Relaxed crystal structures

CsAlH4 (Pnma), relaxed in r2SCAN+rVV10:
{"group": "Pnma", "cell": {"a": 9.846, "b": 5.933, "c": 7.758}, "sites": [["Cs", "4c", 0.1791, 0.25, 0.1632], ["Al", "4c", 0.5673, 0.25, 0.816], ["H", "4c", 0.422, 0.25, 0.9158], ["H", "4c", 0.6967, 0.25, 0.9466], ["H", "8d", 0.5794, 0.0292, 0.692]]}

CsAuH2 (I4/mcm), relaxed in r2SCAN+rVV10:
{"group": "I4/mcm", "cell": {"a": 6.494, "c": 8.123}, "sites": [["Cs", "4a", 0, 0, 0.25], ["Au", "4d", 0, 0.5, 0], ["H", "8h", 0.1792, 0.6792, 0]]}

CsAgH2 (I4/mcm), relaxed in r2SCAN+rVV10:
{"group": "I4/mcm", "cell": {"a": 6.649, "c": 7.96}, "sites": [["Cs", "4a", 0, 0, 0.25], ["Ag", "4d", 0, 0.5, 0], ["H", "8h", 0.1795, 0.6795, 0]]}

CsAuH4 (I4/mcm), relaxed in r2SCAN+rVV10:
{"group": "I4/mcm", "cell": {"a": 6.512, "c": 10.504}, "sites": [["Cs", "4a", 0, 0, 0.25], ["Au", "4d", 0, 0.5, 0], ["H", "16l", 0.1255, 0.6255, 0.1085]]}

CsAuH3 (I4/mmm), relaxed in r2SCAN+rVV10:
{"group": "I4/mmm", "cell": {"a": 6.309, "c": 8.924}, "sites": [["Cs", "4d", 0, 0.5, 0.25], ["Au", "2a", 0, 0, 0], ["Au", "2b", 0, 0, 0.5], ["H", "8h", 0.1839, 0.1839, 0], ["H", "4e", 0, 0, 0.315]]}

CsAuH3 (P42/mnm), relaxed in r2SCAN+rVV10:
{"group": "P4_2/mnm", "cell": {"a": 6.305, "c": 8.92}, "sites": [["Cs", "4d", 0, 0.5, 0.25], ["Au", "2a", 0, 0, 0], ["Au", "2b", 0, 0, 0.5], ["H", "4e", 0, 0, 0.1839], ["H", "4f", 0.184, 0.184, 0], ["H", "4g", 0.3149, 0.6851, 0]]}

Cs4PdAu2H12 (P4/mmm), relaxed in r2SCAN+rVV10:
{"group": "P4/mmm", "cell": {"a": 6.291, "c": 8.913}, "sites": [["Cs", "4i", 0, 0.5, 0.251], ["Au", "1a", 0, 0, 0], ["Au", "1c", 0.5, 0.5, 0], ["Pd", "1b", 0, 0, 0.5], ["H", "4j", 0.1844, 0.1844, 0], ["H", "2h", 0.5, 0.5, 0.1848], ["H", "4k", 0.1834, 0.1834, 0.5], ["H", "2g", 0, 0, 0.3164]]}

CsGeH3 (R3m), relaxed in r2SCAN:
{"group": "R3m", "cell": {"a": 6.627, "c": 7.914}, "sites": [["Cs", "3a", 0, 0, 0], ["Ge", "3a", 0, 0, 0.4886], ["H", "9b", 0.8845, 0.1155, 0.6023]]}

Cs2PdHgH6 (I4/mmm), relaxed in r2SCAN:
{"group": "I4/mmm", "cell": {"a": 6.206, "c": 9.35}, "sites": [["Cs", "4d", 0, 0.5, 0.25], ["Pd", "2a", 0, 0, 0], ["Hg", "2b", 0, 0, 0.5], ["H", "8h", 0.1891, 0.1891, 0], ["H", "4e", 0, 0, 0.3219]]}

Cs6PdAu4H18 (I4/mmm), relaxed in r2SCAN+rVV10:
{"group": "I4/mmm", "cell": {"a": 6.307, "c": 26.674}, "sites": [["Cs", "4d", 0, 0.5, 0.25], ["Cs", "8g", 0, 0.5, 0.0827], ["Pd", "2a", 0, 0, 0], ["Au", "4e", 0, 0, 0.1664], ["Au", "4e", 0, 0, 0.3354], ["H", "8h", 0.1829, 0.1829, 0], ["H", "4e", 0, 0, 0.0614], ["H", "16m", 0.1839, 0.1839, 0.1665], ["H", "4e", 0, 0, 0.2736], ["H", "4e", 0, 0, 0.3972]]}

K2PdH4 (I4/mmm), relaxed in r2SCAN+rVV10:
{"group": "I4/mmm", "cell": {"a": 5.773, "c": 7.556}, "sites": [["K", "4d", 0, 0.5, 0.25], ["Pd", "2a", 0, 0, 0], ["H", "8h", 0.2017, 0.2017, 0]]}

Cs6PdAu4H18 (I-42m), relaxed in r2SCAN+rVV10:
{"group": "I-42m", "cell": {"a": 6.29, "c": 26.796}, "sites": [["Cs", "4d", 0, 0.5, 0.25], ["Cs", "8h", 0, 0.5, 0.0831], ["Pd", "2a", 0, 0, 0], ["Au", "4e", 0, 0, 0.1671], ["Au", "4e", 0, 0, 0.3348], ["H", "8i", 0.1835, 0.1835, 0], ["H", "4e", 0, 0, 0.0611], ["H", "8i", 0.1856, 0.1856, 0.1673], ["H", "8i", 0.1845, 0.1845, 0.3342], ["H", "4e", 0, 0, 0.274], ["H", "4e", 0, 0, 0.3961]]}

Cs6PdAu4H18 (P4/nmm), relaxed in r2SCAN+rVV10:
{"group": "P4/nmm", "origin": 2, "cell": {"a": 6.304, "c": 26.717}, "sites": [["Cs", "2a", 0.75, 0.25, 0], ["Cs", "2b", 0.75, 0.25, 0.5], ["Cs", "4f", 0.75, 0.25, 0.1656], ["Cs", "4f", 0.75, 0.25, 0.3327], ["Pd", "2c", 0.25, 0.25, 0.917], ["Au", "2c", 0.25, 0.25, 0.2479], ["Au", "2c", 0.25, 0.25, 0.4164], ["Au", "2c", 0.25, 0.25, 0.5832], ["Au", "2c", 0.25, 0.25, 0.7507], ["H", "8j", 0.433, 0.433, 0.9169], ["H", "2c", 0.25, 0.25, 0.9783], ["H", "2c", 0.25, 0.25, 0.856], ["H", "2c", 0.25, 0.25, 0.1862], ["H", "2c", 0.25, 0.25, 0.3096], ["H", "8j", 0.434, 0.434, 0.4164], ["H", "2c", 0.25, 0.25, 0.5214], ["H", "2c", 0.25, 0.25, 0.6449], ["H", "8j", 0.434, 0.434, 0.7506]]}
